Relaxed structures: Pnna GeAsSe(001) on Fm-3m SrO(100)

1 cell of GeAsSe(001) on 4 of SrO(100), with [100] along [001]; the film is strained by +1.1% and +1.1% in the plane and −1.1% along its normal. The learned potential PET-MAD placed the film on the substrate, for up to three pairs of terminations. DFT then relaxed up to 6 Å on each side of the interface, with the rest of the substrate held and the rest of the film rigid, and the same atoms of each slab alone.

The interface (16 As, 16 Ge, 28 O, 16 Se and 28 Sr atoms), relaxed in r2SCAN+rVV10:
104
Lattice="3.6408 3.6408 0 -7.2816 7.2816 0 0 0 53.76" pbc="T T F"
Sr 0 0 7.069
Sr -3.641 3.641 7.069
Sr 0 3.641 7.069
O -1.822 5.457 7.14
O 1.819 5.457 7.14
Sr -3.641 7.282 7.069
O -5.462 9.098 7.14
O -1.821 9.098 7.14
O -0.001 0.001 9.621
Sr -1.82 1.822 9.619
Sr 1.821 1.822 9.619
O -3.642 3.642 9.621
O -0.001 3.642 9.621
Sr -5.461 5.463 9.619
Sr -1.82 5.463 9.619
O -3.642 7.283 9.621
Sr 0 0 12.201
O -1.82 1.82 12.201
O 1.82 1.82 12.201
Sr -3.641 3.641 12.201
Sr 0 3.641 12.201
O -5.461 5.461 12.201
O -1.82 5.461 12.201
Sr -3.641 7.282 12.201
O 0 0 14.775
Sr -1.82 1.82 14.775
Sr 1.82 1.82 14.775
O -3.641 3.641 14.775
O 0 3.641 14.775
Sr -5.461 5.461 14.775
Sr -1.82 5.461 14.775
O -3.641 7.282 14.775
Sr 0 0 17.35
O -1.82 1.82 17.35
O 1.82 1.82 17.35
Sr -3.641 3.641 17.35
Sr 0 3.641 17.35
O -5.461 5.461 17.35
O -1.82 5.461 17.35
Sr -3.641 7.282 17.35
Sr 1.816 1.82 19.914
O 3.636 3.64 19.934
Sr -5.455 5.461 19.915
Sr -1.816 5.461 19.934
Sr 1.817 5.462 19.933
O -3.635 7.283 19.935
O -3.636 3.64 19.953
O -0.004 3.642 19.952
O 1.812 1.813 22.389
O -5.451 5.469 22.391
O -1.815 5.467 22.436
O 1.817 5.455 22.434
Sr 0.006 3.624 22.498
Sr -3.645 3.657 22.5
Sr -3.644 7.303 22.464
Sr -3.636 10.902 22.462
Se 0.039 0.595 25.707
Se -3.688 6.629 25.701
As -0.009 4.203 25.932
As 0.001 6.658 25.929
Ge -5.464 7.251 27.141
Ge 1.978 3.792 27.331
Ge -1.986 7.071 27.328
Ge -1.826 3.612 27.524
As -4.874 9.075 28.72
As -2.414 9.068 28.719
Se -1.358 1.826 29.002
Se -2.295 5.398 29.001
Se 0.48 3.663 31.574
Se -0.483 7.192 31.578
As -4.221 7.239 31.795
As -6.703 7.274 31.795
Ge -0.001 5.426 33.071
Ge 0.165 1.964 33.221
Ge -3.804 5.261 33.213
Ge -3.641 9.077 33.374
As -1.836 4.85 34.65
As -1.808 2.367 34.651
Se 1.866 2.263 34.867
Se -1.863 8.613 34.863
Se 0.044 0.447 37.431
Se -3.686 6.794 37.434
As 0.013 4.191 37.647
As -0.023 6.678 37.657
Ge -5.464 7.254 38.923
Ge 1.984 3.791 39.079
Ge -1.991 7.083 39.092
Ge -1.82 3.609 39.228
As -4.881 9.093 40.499
As -2.401 9.065 40.508
Se -1.344 1.847 40.729
Se -2.301 5.373 40.724
Se 0.513 3.653 43.307
Se -0.514 7.216 43.304
As -4.227 7.245 43.583
As -6.701 7.264 43.584
Ge -0.002 5.437 44.768
Ge 0.174 1.979 44.973
Ge -3.822 5.251 44.972
Ge -3.644 9.076 45.162
As -1.823 2.388 46.359
As -1.82 4.844 46.355
Se 1.855 2.269 46.639
Se -1.863 8.602 46.638

The strained slab of Pnna GeAsSe(001) alone (16 As, 16 Ge and 16 Se atoms), relaxed in r2SCAN+rVV10:
48
Lattice="3.6408 3.6408 0 -7.2816 7.2816 0 0 0 34.56" pbc="T T F"
Se 0.031 0.44 6.791
Se -3.687 6.773 6.792
As -0.007 4.201 7.072
As -0.002 6.659 7.075
Ge -5.469 7.247 8.268
Ge 1.991 3.792 8.459
Ge -2.005 7.065 8.459
Ge -1.825 3.61 8.664
As -4.885 9.077 9.847
As -2.411 9.058 9.849
Se -1.311 1.826 10.124
Se -2.34 5.389 10.127
Se 0.476 3.659 12.703
Se -0.486 7.188 12.707
As -4.224 7.235 12.925
As -6.706 7.27 12.924
Ge -0.004 5.422 14.2
Ge -3.807 5.257 14.342
Ge 0.161 1.96 14.35
Ge -3.645 9.073 14.503
As -1.811 2.363 15.78
As -1.839 4.846 15.779
Se 1.863 2.259 15.996
Se -1.866 8.609 15.992
Se 0.041 0.443 18.56
Se -3.689 6.79 18.563
As 0.01 4.188 18.777
As -0.026 6.674 18.787
Ge -5.468 7.25 20.052
Ge 1.981 3.787 20.209
Ge -1.995 7.079 20.221
Ge -1.823 3.605 20.358
As -4.885 9.089 21.629
As -2.404 9.061 21.638
Se -1.348 1.843 21.858
Se -2.304 5.369 21.853
Se 0.51 3.649 24.436
Se -0.518 7.212 24.433
As -4.231 7.242 24.712
As -6.704 7.26 24.713
Ge -0.006 5.433 25.898
Ge 0.17 1.975 26.102
Ge -3.826 5.247 26.101
Ge -3.648 9.072 26.291
As -1.827 2.384 27.488
As -1.823 4.84 27.484
Se 1.852 2.265 27.769
Se -1.867 8.598 27.767
